Relaxed structures: Pna21 MgSiN2(100) on Pm-3m Ca3BiN(100)

3 cells of MgSiN2(100) on 4 of Ca3BiN(100), with [001] along [001]; the film is strained by +0.9% and −1.9% in the plane and +0.1% along its normal. The learned potential PET-MAD placed the film on the substrate, for up to three pairs of terminations. DFT then relaxed up to 6 Å on each side of the interface, with the rest of the substrate held and the rest of the film rigid, and the same atoms of each slab alone.

The interface (20 Bi, 60 Ca, 42 Mg, 104 N and 42 Si atoms), relaxed in r2SCAN+rVV10:
268
Lattice="0 4.8769 0 -19.5077 0 0 0 0 57.6" pbc="T T F"
N -12.163 2.435 7.245
N -2.409 2.435 7.245
Ca -12.712 4.874 7.179
Ca -2.958 4.874 7.179
Ca -10.065 2.439 7.251
Ca -0.311 2.439 7.251
Bi -19.442 4.876 9.422
Bi -9.688 4.876 9.422
Ca -12.484 2.436 9.543
Ca -2.73 2.436 9.543
Ca -16.895 2.438 9.686
Ca -7.141 2.438 9.686
Bi -14.695 4.874 9.733
Bi -4.941 4.874 9.733
Ca -9.781 2.438 11.932
Ca -0.027 2.438 11.932
Ca -17.08 0.001 12.027
Ca -12.185 0 11.988
Ca -7.326 0.001 12.027
Ca -2.431 0 11.988
N -17.08 2.437 11.989
N -12.18 2.437 12.046
N -7.326 2.437 11.989
N -2.426 2.437 12.046
Ca -14.61 2.437 12.098
Ca -4.856 2.437 12.098
Bi -14.631 0 14.445
Bi -9.754 0 14.445
Bi -4.877 0 14.445
Bi 0 0 14.445
Ca -17.069 2.438 14.445
Ca -12.192 2.438 14.445
Ca -7.315 2.438 14.445
Ca -2.438 2.438 14.445
Ca -17.069 0 16.884
Ca -12.192 0 16.884
Ca -7.315 0 16.884
Ca -2.438 0 16.884
N -17.069 2.438 16.884
Ca -14.631 2.438 16.884
N -12.192 2.438 16.884
Ca -9.754 2.438 16.884
N -7.315 2.438 16.884
Ca -4.877 2.438 16.884
N -2.438 2.438 16.884
Ca 0 2.438 16.884
Bi -14.631 0 19.322
Bi -9.754 0 19.322
Bi -4.877 0 19.322
Bi 0 0 19.322
Ca -17.069 2.438 19.322
Ca -12.192 2.438 19.322
Ca -7.315 2.438 19.322
Ca -2.438 2.438 19.322
Ca -17.069 0 21.761
Ca -12.192 0 21.761
Ca -7.315 0 21.761
Ca -2.438 0 21.761
N -17.069 2.438 21.761
Ca -14.631 2.438 21.761
N -12.192 2.438 21.761
Ca -9.754 2.438 21.761
N -7.315 2.438 21.761
Ca -4.877 2.438 21.761
N -2.438 2.438 21.761
Ca 0 2.438 21.761
Bi -14.631 0 24.199
Bi -9.754 0 24.199
Bi -4.877 0 24.199
Bi 0 0 24.199
Ca -17.069 2.438 24.199
Ca -12.192 2.438 24.199
Ca -7.315 2.438 24.199
Ca -2.438 2.438 24.199
Ca -12.188 0.005 26.607
Ca -2.446 0.002 26.596
N -17.072 2.437 26.627
Ca -9.68 2.448 26.638
Ca -4.873 2.443 26.622
N -2.448 2.442 26.616
Ca -0.035 2.439 26.554
Ca -17.109 4.876 26.648
Ca -7.27 0.004 26.692
Ca -14.68 2.439 26.722
N -12.177 2.445 26.682
N -7.298 2.445 26.702
Bi -4.787 0.008 28.91
Bi -0.126 0 28.901
Bi -9.74 0.044 28.983
Ca -12.05 2.449 28.956
Ca -2.405 2.439 28.97
Ca -17.457 2.439 29.054
Ca -7.168 2.438 29.186
Bi -14.559 4.861 29.166
Ca -14.956 2.402 31.264
N -17.085 2.469 31.375
Ca -17.533 4.859 31.361
Ca -5.817 0.057 31.787
Ca -8.941 4.245 31.861
N -6.92 2.704 32.037
Mg -17.304 2.312 33.392
N -10.535 0.177 33.562
N -4.239 0.21 33.554
Si -7.412 2.231 33.624
Mg -4.409 2.325 33.604
N -17.147 0.201 33.656
Mg -10.721 2.196 33.729
N -7.686 0.507 33.773
N -14.209 0.504 33.931
N -1.268 0.514 33.91
Si -1.127 2.136 34.116
Si -14.053 2.108 34.249
N -8.911 2.967 34.252
N -2.554 2.969 34.334
N -15.46 2.963 34.388
Si -2.802 4.714 34.411
Si -15.752 4.702 34.492
Mg -12.311 4.721 34.471
Si -9.125 4.701 34.504
Mg -18.908 4.753 34.542
N -19.141 2.675 34.704
N -12.537 2.659 34.726
Mg -5.931 4.73 34.678
N -6.116 2.65 34.768
N -15.825 0.196 36.242
N -9.281 0.206 36.22
N -2.876 0.206 36.181
Mg -9.053 2.32 36.257
Si -18.916 2.224 36.418
Si -5.914 2.224 36.43
Mg -15.709 2.308 36.398
Mg -2.712 2.314 36.362
N -18.719 0.514 36.532
N -12.162 0.491 36.502
Si -12.334 2.205 36.456
N -5.726 0.514 36.592
N -10.901 2.937 37.024
N -17.498 2.959 37.048
N -4.486 2.952 37.066
Si -17.276 4.676 37.15
Si -10.715 4.664 37.143
Mg -14.012 4.748 37.204
Si -4.274 4.667 37.157
Mg -1.067 4.757 37.195
N -13.794 2.641 37.336
N -0.842 2.653 37.337
Mg -7.527 4.734 37.258
N -7.329 2.663 37.368
N -17.068 0.212 38.848
N -10.565 0.212 38.848
N -4.063 0.212 38.848
Si -14.015 2.228 39.05
Si -7.512 2.228 39.05
Si -1.01 2.228 39.05
Mg -17.286 2.307 38.982
Mg -10.783 2.307 38.982
Mg -4.281 2.307 38.982
N -14.217 0.513 39.166
N -7.714 0.513 39.166
N -1.211 0.513 39.166
N -15.454 2.949 39.674
N -8.952 2.949 39.674
N -2.449 2.949 39.674
Si -15.65 4.666 39.79
Si -9.148 4.666 39.79
Si -2.645 4.666 39.79
Mg -18.881 4.743 39.853
Mg -12.379 4.743 39.853
Mg -5.876 4.743 39.853
N -19.095 2.655 39.988
N -12.593 2.655 39.988
N -6.09 2.655 39.988
N -15.845 0.217 41.483
N -9.342 0.217 41.483
N -2.84 0.217 41.483
Mg -15.629 2.303 41.618
Mg -9.126 2.303 41.618
Mg -2.624 2.303 41.618
Si -18.901 2.228 41.681
Si -12.399 2.228 41.681
Si -5.896 2.228 41.681
N -18.706 0.51 41.798
N -12.204 0.51 41.798
N -5.701 0.51 41.798
N -17.466 2.951 42.305
N -10.963 2.951 42.305
N -4.461 2.951 42.305
Si -17.266 4.666 42.421
Si -10.764 4.666 42.421
Si -4.261 4.666 42.421
Mg -14.036 4.746 42.49
Mg -7.533 4.746 42.49
Mg -1.031 4.746 42.49
N -13.816 2.651 42.623
N -7.313 2.651 42.623
N -0.811 2.651 42.623
N -17.068 0.212 44.115
N -10.565 0.212 44.115
N -4.063 0.212 44.115
Mg -17.286 2.307 44.248
Mg -10.783 2.307 44.248
Mg -4.281 2.307 44.248
Si -14.015 2.228 44.316
Si -7.512 2.228 44.316
Si -1.01 2.228 44.316
N -14.217 0.513 44.432
N -7.714 0.513 44.432
N -1.211 0.513 44.432
N -15.454 2.949 44.94
N -8.952 2.949 44.94
N -2.449 2.949 44.94
Mg -18.881 4.743 45.12
Si -15.65 4.666 45.057
Mg -12.379 4.743 45.12
Si -9.148 4.666 45.057
Mg -5.876 4.743 45.12
Si -2.645 4.666 45.057
N -19.095 2.655 45.254
N -12.593 2.655 45.254
N -6.09 2.655 45.254
N -15.853 0.213 46.76
N -9.351 0.213 46.76
N -2.848 0.213 46.76
Mg -15.637 2.303 46.894
Mg -9.135 2.303 46.894
Mg -2.632 2.303 46.894
N -18.697 0.52 47.045
N -12.194 0.52 47.045
N -5.692 0.52 47.045
Si -18.912 2.24 46.951
Si -12.41 2.24 46.951
Si -5.907 2.24 46.951
N -17.467 2.946 47.572
N -10.964 2.946 47.572
N -4.462 2.946 47.572
Si -17.291 4.651 47.661
Mg -13.993 4.746 47.684
Si -10.789 4.651 47.661
Mg -7.491 4.746 47.684
Si -4.286 4.651 47.661
Mg -0.988 4.746 47.684
N -13.84 2.637 47.865
N -7.338 2.637 47.865
N -0.835 2.637 47.865
N -17.098 0.223 49.395
N -10.596 0.223 49.395
N -4.093 0.223 49.395
Mg -17.324 2.298 49.592
Si -13.931 2.264 49.635
Mg -10.822 2.298 49.592
Si -7.428 2.264 49.635
Mg -4.319 2.298 49.592
Si -0.926 2.264 49.635
N -14.193 0.519 49.686
N -7.69 0.519 49.686
N -1.188 0.519 49.686
Si -15.594 4.547 49.924
Si -9.091 4.547 49.924
Si -2.589 4.547 49.924
N -15.463 2.933 50.15
N -8.96 2.933 50.15
N -2.458 2.933 50.15
N -19.053 2.651 50.492
N -12.55 2.651 50.492
N -6.048 2.651 50.492
Mg -18.927 4.676 50.452
Mg -12.425 4.676 50.452
Mg -5.922 4.676 50.452

The strained slab of Pna21 MgSiN2(100) alone (42 Mg, 84 N and 42 Si atoms), relaxed in r2SCAN+rVV10:
168
Lattice="0 4.8769 0 -19.5077 0 0 0 0 30.24" pbc="T T F"
N -17.112 0.265 6.677
N -10.609 0.265 6.677
N -4.106 0.265 6.677
Mg -17.242 2.293 6.707
Mg -10.74 2.293 6.707
Mg -4.237 2.293 6.707
N -14.198 0.543 7.02
N -7.695 0.543 7.02
N -1.192 0.543 7.02
Si -14.068 2.156 7.243
Si -7.565 2.156 7.243
Si -1.062 2.156 7.243
N -15.47 3.005 7.478
N -8.967 3.005 7.478
N -2.464 3.005 7.478
Si -15.728 4.75 7.532
Si -9.225 4.75 7.532
Si -2.723 4.75 7.532
Mg -18.841 4.784 7.572
Mg -12.338 4.784 7.572
Mg -5.836 4.784 7.572
N -19.067 2.715 7.777
N -12.565 2.715 7.777
N -6.062 2.715 7.777
N -15.818 0.245 9.301
N -9.316 0.245 9.301
N -2.813 0.245 9.301
Si -18.873 2.259 9.506
Mg -15.669 2.348 9.476
Si -12.37 2.259 9.506
Mg -9.166 2.349 9.476
Si -5.868 2.259 9.506
Mg -2.663 2.348 9.476
N -18.693 0.552 9.593
N -12.19 0.552 9.593
N -5.688 0.552 9.593
N -17.465 3 10.123
N -10.962 3 10.123
N -4.46 3 10.123
Si -17.248 4.721 10.214
Si -10.745 4.721 10.214
Si -4.243 4.721 10.214
Mg -14.021 4.792 10.273
Mg -7.519 4.792 10.273
Mg -1.016 4.792 10.273
N -13.809 2.696 10.411
N -7.306 2.696 10.411
N -0.804 2.696 10.411
N -17.06 0.258 11.915
N -10.557 0.258 11.915
N -4.055 0.258 11.915
Mg -17.278 2.353 12.049
Mg -10.776 2.353 12.049
Mg -4.273 2.353 12.049
Si -14.007 2.274 12.117
Si -7.504 2.274 12.117
Si -1.002 2.274 12.117
N -14.209 0.56 12.233
N -7.706 0.56 12.233
N -1.204 0.56 12.233
N -15.447 2.995 12.741
N -8.944 2.995 12.741
N -2.441 2.995 12.741
Si -15.642 4.712 12.857
Si -9.14 4.712 12.857
Si -2.637 4.712 12.857
Mg -18.874 4.79 12.921
Mg -12.371 4.79 12.921
Mg -5.869 4.79 12.921
N -19.087 2.701 13.055
N -12.585 2.701 13.055
N -6.082 2.701 13.055
N -15.837 0.263 14.55
N -9.335 0.263 14.55
N -2.832 0.263 14.55
Si -18.893 2.274 14.748
Mg -15.621 2.349 14.685
Si -12.391 2.274 14.748
Mg -9.118 2.349 14.685
Si -5.888 2.274 14.748
Mg -2.616 2.349 14.685
N -18.698 0.556 14.865
N -12.196 0.556 14.865
N -5.693 0.556 14.865
N -17.458 2.997 15.372
N -10.956 2.997 15.372
N -4.453 2.997 15.372
Si -17.258 4.712 15.488
Si -10.756 4.712 15.488
Si -4.253 4.712 15.488
Mg -14.028 4.792 15.557
Mg -7.525 4.792 15.557
Mg -1.023 4.792 15.557
N -13.808 2.697 15.69
N -7.305 2.697 15.69
N -0.803 2.697 15.69
N -17.06 0.258 17.182
N -10.557 0.258 17.182
N -4.055 0.258 17.182
Mg -17.278 2.353 17.315
Mg -10.776 2.353 17.315
Mg -4.273 2.353 17.315
Si -14.007 2.274 17.383
Si -7.504 2.274 17.383
Si -1.002 2.274 17.383
N -14.209 0.56 17.499
N -7.706 0.56 17.499
N -1.204 0.56 17.499
N -15.447 2.995 18.007
N -8.944 2.995 18.007
N -2.441 2.995 18.007
Si -15.642 4.712 18.124
Si -9.14 4.712 18.124
Si -2.637 4.712 18.124
Mg -18.874 4.79 18.187
Mg -12.371 4.79 18.187
Mg -5.869 4.79 18.187
N -19.087 2.701 18.321
N -12.585 2.701 18.321
N -6.082 2.701 18.321
N -15.845 0.259 19.827
N -9.343 0.259 19.827
N -2.84 0.259 19.827
Si -18.904 2.286 20.018
Mg -15.629 2.349 19.961
Si -12.402 2.286 20.018
Mg -9.127 2.349 19.961
Si -5.899 2.286 20.018
Mg -2.624 2.349 19.961
N -18.689 0.566 20.112
N -12.187 0.566 20.112
N -5.684 0.566 20.112
N -17.459 2.992 20.639
N -10.957 2.992 20.639
N -4.454 2.992 20.639
Si -17.283 4.697 20.728
Si -10.781 4.697 20.728
Si -4.278 4.697 20.728
Mg -13.986 4.792 20.751
Mg -7.483 4.792 20.751
Mg -0.98 4.792 20.751
N -13.832 2.683 20.932
N -7.33 2.683 20.932
N -0.827 2.683 20.932
N -17.09 0.269 22.462
N -10.588 0.269 22.462
N -4.085 0.269 22.462
Mg -17.317 2.344 22.659
Si -13.923 2.31 22.702
Mg -10.814 2.344 22.659
Si -7.42 2.31 22.702
Mg -4.311 2.344 22.659
Si -0.918 2.31 22.702
N -14.185 0.565 22.753
N -7.682 0.565 22.753
N -1.18 0.565 22.753
Si -15.586 4.593 22.991
Si -9.084 4.593 22.991
Si -2.581 4.593 22.991
N -15.455 2.98 23.217
N -8.952 2.98 23.217
N -2.45 2.98 23.217
Mg -18.919 4.723 23.519
Mg -12.417 4.723 23.519
Mg -5.914 4.723 23.519
N -19.045 2.697 23.559
N -12.543 2.697 23.559
N -6.04 2.697 23.559

The interface (20 Bi, 60 Ca, 42 Mg, 104 N and 42 Si atoms), relaxed in r2SCAN+rVV10:
268
Lattice="0 4.8769 0 -19.5077 0 0 0 0 57.6" pbc="T T F"
Bi -10.004 4.872 7.142
Bi -0.25 4.872 7.142
Ca -11.983 2.439 7.174
Ca -2.229 2.439 7.174
Ca -17.172 0 9.273
Ca -7.418 0 9.273
Ca -19.338 2.435 9.313
Ca -9.584 2.435 9.313
N -12.363 2.434 9.447
N -2.609 2.434 9.447
N -17.003 2.434 9.647
N -7.249 2.434 9.647
Ca -12.065 4.875 9.608
Ca -2.311 4.875 9.608
Ca -14.694 2.437 9.791
Ca -4.941 2.437 9.791
Ca -17.146 2.436 11.969
Ca -12.133 2.436 11.974
Ca -7.392 2.436 11.969
Ca -2.379 2.436 11.974
Bi -14.62 4.875 11.981
Bi -9.756 4.875 12.014
Bi -4.867 4.875 11.981
Bi -0.002 4.875 12.014
Ca -17.069 0 14.41
Ca -12.192 0 14.41
Ca -7.315 0 14.41
Ca -2.438 0 14.41
N -17.069 2.438 14.41
Ca -14.631 2.438 14.41
N -12.192 2.438 14.41
Ca -9.754 2.438 14.41
N -7.315 2.438 14.41
Ca -4.877 2.438 14.41
N -2.438 2.438 14.41
Ca 0 2.438 14.41
Bi -14.631 0 16.849
Bi -9.754 0 16.849
Bi -4.877 0 16.849
Bi 0 0 16.849
Ca -17.069 2.438 16.849
Ca -12.192 2.438 16.849
Ca -7.315 2.438 16.849
Ca -2.438 2.438 16.849
Ca -17.069 0 19.287
Ca -12.192 0 19.287
Ca -7.315 0 19.287
Ca -2.438 0 19.287
N -17.069 2.438 19.287
Ca -14.631 2.438 19.287
N -12.192 2.438 19.287
Ca -9.754 2.438 19.287
N -7.315 2.438 19.287
Ca -4.877 2.438 19.287
N -2.438 2.438 19.287
Ca 0 2.438 19.287
Bi -14.631 0 21.726
Bi -9.754 0 21.726
Bi -4.877 0 21.726
Bi 0 0 21.726
Ca -17.069 2.438 21.726
Ca -12.192 2.438 21.726
Ca -7.315 2.438 21.726
Ca -2.438 2.438 21.726
Ca -17.069 0 24.164
Ca -12.192 0 24.164
Ca -7.315 0 24.164
Ca -2.438 0 24.164
N -17.069 2.438 24.164
Ca -14.631 2.438 24.164
N -12.192 2.438 24.164
Ca -9.754 2.438 24.164
N -7.315 2.438 24.164
Ca -4.877 2.438 24.164
N -2.438 2.438 24.164
Ca 0 2.438 24.164
Bi -14.638 0.003 26.537
Ca -12.228 2.442 26.529
Bi -9.738 0.009 26.592
Bi -4.893 0.011 26.626
Ca -17.058 2.44 26.605
Ca -2.507 2.449 26.634
Ca -7.262 2.45 26.603
Bi -0.002 0.008 26.67
N -12.102 2.446 28.795
Ca -9.817 2.452 28.822
N -2.42 2.459 28.943
Ca -16.904 0.003 28.964
Ca -7.265 0.021 28.95
Ca -0.064 2.455 28.961
Ca -12.226 0.008 29.052
N -17.187 2.442 29.118
Ca -14.412 2.446 29.071
N -7.503 2.466 29.121
Ca -2.576 0.026 29.245
Ca -4.808 2.483 29.312
Bi -14.521 0.013 31.177
Bi -5.239 0.086 31.342
Ca -16.542 2.427 31.482
Ca -7.367 2.47 31.635
N -9.347 2.583 33.457
Mg -3.143 4.634 33.527
N -2.93 2.6 33.595
N -15.987 2.543 33.693
Mg -9.578 4.633 33.689
Mg -16.045 4.642 33.753
N -0.005 2.842 33.869
N -6.543 2.886 33.883
Si -6.295 4.559 33.89
N -13.069 2.866 34.021
Si -12.96 4.513 34.023
Si -19.412 4.46 34.153
N -7.763 0.455 34.336
N -1.306 0.433 34.357
Mg -11.176 2.243 34.422
Si -1.562 2.183 34.43
Si -8.009 2.19 34.486
Mg -4.665 2.233 34.488
N -11.419 0.152 34.636
N -14.311 0.451 34.573
Mg -17.72 2.205 34.626
Si -14.558 2.174 34.556
N -17.923 0.137 34.735
N -4.903 0.163 34.756
N -1.64 2.548 36.209
N -8.157 2.572 36.207
N -14.681 2.586 36.285
Mg -7.943 4.675 36.333
Si -11.211 4.582 36.388
Si -4.717 4.58 36.43
Mg -1.53 4.662 36.369
N -11.009 2.869 36.464
N -4.527 2.868 36.523
Si -17.732 4.572 36.466
Mg -14.482 4.651 36.469
N -17.558 2.865 36.569
N -9.781 0.433 37.007
N -16.317 0.437 37.063
N -3.3 0.436 37.064
Si -9.586 2.157 37.133
Si -3.084 2.154 37.138
Mg -19.395 2.22 37.231
Si -16.102 2.155 37.17
Mg -12.842 2.235 37.184
Mg -6.345 2.229 37.209
N -19.173 0.134 37.346
N -12.62 0.136 37.349
N -6.151 0.136 37.357
N -15.902 2.572 38.848
N -9.399 2.572 38.848
N -2.897 2.572 38.848
Si -19.351 4.588 39.05
Si -12.849 4.588 39.05
Si -6.346 4.588 39.05
Mg -16.12 4.666 38.981
Mg -9.618 4.666 38.981
Mg -3.115 4.666 38.981
N -13.051 2.873 39.165
N -6.548 2.873 39.165
N -0.045 2.873 39.165
N -14.289 0.431 39.673
N -7.786 0.431 39.673
N -1.283 0.431 39.673
Si -14.484 2.148 39.79
Si -7.982 2.148 39.79
Si -1.479 2.148 39.79
Mg -17.716 2.226 39.853
Mg -11.213 2.226 39.853
Mg -4.71 2.226 39.853
N -17.929 0.138 39.987
N -11.427 0.138 39.987
N -4.924 0.138 39.987
N -14.679 2.576 41.483
N -8.177 2.576 41.483
N -1.674 2.576 41.483
Mg -14.463 4.663 41.617
Mg -7.96 4.663 41.617
Mg -1.458 4.663 41.617
Si -17.735 4.587 41.681
Si -11.233 4.587 41.681
Si -4.73 4.587 41.681
N -17.54 2.869 41.797
N -11.038 2.869 41.797
N -4.535 2.869 41.797
N -16.3 0.433 42.305
N -9.797 0.433 42.305
N -3.295 0.433 42.305
Si -16.1 2.148 42.421
Si -9.598 2.148 42.421
Si -3.095 2.148 42.421
Mg -19.372 2.228 42.49
Mg -12.87 2.228 42.49
Mg -6.367 2.228 42.49
N -19.152 0.134 42.622
N -12.65 0.134 42.622
N -6.147 0.134 42.622
N -15.902 2.572 44.115
N -9.399 2.572 44.115
N -2.897 2.572 44.115
Mg -16.12 4.666 44.248
Mg -9.618 4.666 44.248
Mg -3.115 4.666 44.248
Si -19.351 4.588 44.316
Si -12.849 4.588 44.316
Si -6.346 4.588 44.316
N -13.051 2.873 44.432
N -6.548 2.873 44.432
N -0.045 2.873 44.432
N -14.289 0.431 44.94
N -7.786 0.431 44.94
N -1.283 0.431 44.94
Si -14.484 2.148 45.056
Si -7.982 2.148 45.056
Si -1.479 2.148 45.056
Mg -17.716 2.226 45.12
Mg -11.213 2.226 45.12
Mg -4.71 2.226 45.12
N -17.929 0.138 45.254
N -11.427 0.138 45.254
N -4.924 0.138 45.254
N -14.687 2.572 46.759
N -8.185 2.572 46.759
N -1.682 2.572 46.759
Mg -14.471 4.663 46.894
Mg -7.969 4.663 46.894
Mg -1.466 4.663 46.894
N -17.531 2.879 47.045
N -11.029 2.879 47.045
N -4.526 2.879 47.045
Si -17.746 4.599 46.951
Si -11.244 4.599 46.951
Si -4.741 4.599 46.951
N -16.301 0.429 47.572
N -9.799 0.429 47.572
N -3.296 0.429 47.572
Si -16.125 2.133 47.661
Si -9.623 2.133 47.661
Si -3.12 2.133 47.661
Mg -19.33 2.228 47.683
Mg -12.828 2.228 47.683
Mg -6.325 2.228 47.683
N -19.177 0.119 47.865
N -12.674 0.119 47.865
N -6.172 0.119 47.865
N -15.932 2.583 49.395
N -9.43 2.583 49.395
N -2.927 2.583 49.395
Si -19.267 4.623 49.635
Si -12.765 4.623 49.635
Si -6.262 4.623 49.635
Mg -16.159 4.657 49.591
Mg -9.656 4.657 49.591
Mg -3.153 4.657 49.591
N -13.027 2.878 49.686
N -6.524 2.878 49.686
N -0.022 2.878 49.686
Si -14.428 2.03 49.924
Si -7.926 2.03 49.924
Si -1.423 2.03 49.924
N -14.297 0.416 50.15
N -7.794 0.416 50.15
N -1.292 0.416 50.15
N -17.887 0.134 50.491
N -11.384 0.134 50.491
N -4.882 0.134 50.491
Mg -17.761 2.159 50.452
Mg -11.259 2.159 50.452
Mg -4.756 2.159 50.452
